Relaxed surfaces of SmCu2Si2 (I4/mmm)

Miller indices refer to the conventional cell with roughly a = 4.0 Å, c = 9.9 Å. A slab's termination, or an adsorbate's site, needn't be the most stable one. Unless it was free, the lattice is the bulk crystal's, which may come from another functional.

A (103) slab (6 Cu, 6 Si and 3 Sm atoms), relaxed in RPBE:
15
Lattice="4.0775 0 0 -2.0387 7.9122 0 0 0 21.9268" pbc="T T F"
Cu 2.04 1.508 8.021
Si 0.002 7.022 8.037
Sm 2.04 4.858 8.433
Si 0.001 2.548 8.598
Cu 0.002 0.084 8.907
Cu 0 6.353 10.383
Si 0 3.924 10.595
Sm 2.039 1.608 10.963
Si 2.039 7.205 11.331
Cu 2.039 4.776 11.544
Cu -0.002 3.132 13.019
Si -0.001 0.669 13.329
Sm -0.001 6.271 13.493
Cu 2.037 1.709 13.906
Si 2.037 4.107 13.89

A (103) slab with H added as an adsorbate (12 Cu, 1 H, 12 Si and 6 Sm atoms), relaxed in RPBE with the first 16 atoms held:
31
Lattice="8.155 0 0 -2.0387 7.9122 0 0 0 21.9268" pbc="T T F"
Cu 2.04 1.508 6.771
Cu 6.118 1.508 6.771
Si 0.002 7.022 6.787
Si 4.079 7.022 6.787
Sm 2.04 4.858 7.183
Sm 6.117 4.858 7.183
Si 0.001 2.548 7.348
Si 4.079 2.548 7.348
Cu 0.002 0.084 7.657
Cu 4.079 0.084 7.657
Cu 0 6.353 9.133
Cu 4.077 6.353 9.133
Si 0 3.924 9.345
Si 4.077 3.924 9.345
Sm 2.039 1.608 9.713
Sm 6.116 1.608 9.713
Si 2.039 7.209 10.073
Si 6.117 7.222 10.074
Cu 2.038 4.774 10.321
Cu 6.117 4.812 10.293
Cu 4.053 3.146 11.785
Cu 0.031 3.157 11.784
Si 0.009 0.699 12.07
Si 4.074 0.681 12.078
Sm 0.001 6.297 12.238
Sm 4.077 6.298 12.238
Si 6.119 4.04 12.546
Cu 2.042 1.74 12.67
Cu 6.117 1.677 12.706
Si 2.045 4.148 12.693
H 6.117 5.288 13.553

A (103) slab with H added as an adsorbate (12 Cu, 1 H, 12 Si and 6 Sm atoms), relaxed in RPBE with the first 16 atoms held:
31
Lattice="8.155 0 0 -2.0387 7.9122 0 0 0 21.9268" pbc="T T F"
Cu 2.04 1.508 6.771
Cu 6.118 1.508 6.771
Si 0.002 7.022 6.787
Si 4.079 7.022 6.787
Sm 2.04 4.858 7.183
Sm 6.117 4.858 7.183
Si 0.001 2.548 7.348
Si 4.079 2.548 7.348
Cu 0.002 0.084 7.657
Cu 4.079 0.084 7.657
Cu 0 6.353 9.133
Cu 4.077 6.353 9.133
Si 0 3.924 9.345
Si 4.077 3.924 9.345
Sm 2.039 1.608 9.713
Sm 6.116 1.608 9.713
Si 2.039 7.19 10.118
Si 6.117 7.217 10.101
Cu 6.116 4.771 10.339
Cu 2.039 4.715 10.359
Cu -0.015 3.253 11.703
Cu 4.096 3.257 11.706
Si 0.001 0.747 12.075
Si 4.079 0.749 12.058
Sm -0.013 6.368 12.294
Sm 4.089 6.366 12.283
Cu 6.112 1.806 12.638
Cu 2.043 1.763 12.702
Si 6.122 4.194 12.706
Si 2.037 4.181 12.808
H 2.048 3.026 13.931

A (103) slab with N added as an adsorbate (12 Cu, 1 N, 12 Si and 6 Sm atoms), relaxed in RPBE with the first 16 atoms held:
31
Lattice="8.155 0 0 -2.0387 7.9122 0 0 0 21.9268" pbc="T T F"
Cu 2.04 1.508 6.771
Cu 6.118 1.508 6.771
Si 0.002 7.022 6.787
Si 4.079 7.022 6.787
Sm 2.04 4.858 7.183
Sm 6.117 4.858 7.183
Si 0.001 2.548 7.348
Si 4.079 2.548 7.348
Cu 0.002 0.084 7.657
Cu 4.079 0.084 7.657
Cu 0 6.353 9.133
Cu 4.077 6.353 9.133
Si 0 3.924 9.345
Si 4.077 3.924 9.345
Sm 2.039 1.608 9.713
Sm 6.116 1.608 9.713
Si 2.039 7.204 10.062
Si 6.118 7.198 10.108
Cu 2.035 4.756 10.302
Cu 6.112 4.798 10.328
Cu -0.015 3.192 11.719
Cu 4.103 3.237 11.698
Si 4.091 0.828 11.938
Si -0.009 0.744 12.068
Sm 0.123 6.351 12.436
Sm 3.954 6.355 12.442
Cu 2.043 1.705 12.712
Cu 6.115 1.827 12.662
Si 2.034 4.04 12.697
Si 6.125 4.219 12.701
N 2.042 5.54 13.499

A (103) slab with N added as an adsorbate (12 Cu, 1 N, 12 Si and 6 Sm atoms), relaxed in RPBE with the first 16 atoms held:
31
Lattice="8.155 0 0 -2.0387 7.9122 0 0 0 21.9268" pbc="T T F"
Cu 2.04 1.508 6.771
Cu 6.118 1.508 6.771
Si 0.002 7.022 6.787
Si 4.079 7.022 6.787
Sm 2.04 4.858 7.183
Sm 6.117 4.858 7.183
Si 0.001 2.548 7.348
Si 4.079 2.548 7.348
Cu 0.002 0.084 7.657
Cu 4.079 0.084 7.657
Cu 0 6.353 9.133
Cu 4.077 6.353 9.133
Si 0 3.924 9.345
Si 4.077 3.924 9.345
Sm 2.039 1.608 9.713
Sm 6.116 1.608 9.713
Si 6.116 7.226 9.952
Si 2.038 7.169 10.074
Cu 6.11 4.815 10.291
Cu 2.043 4.742 10.361
Cu 4.043 3.243 11.729
Cu 0.05 3.212 11.781
Si 4.057 0.698 12.012
Si 0.019 0.811 12.01
Sm -0.114 6.392 12.372
Sm 4.192 6.383 12.375
Cu 6.052 1.748 12.592
Cu 2.101 1.849 12.621
Si 6.135 4.052 12.578
Si 2.028 4.2 12.76
N 6.109 7.424 13.158
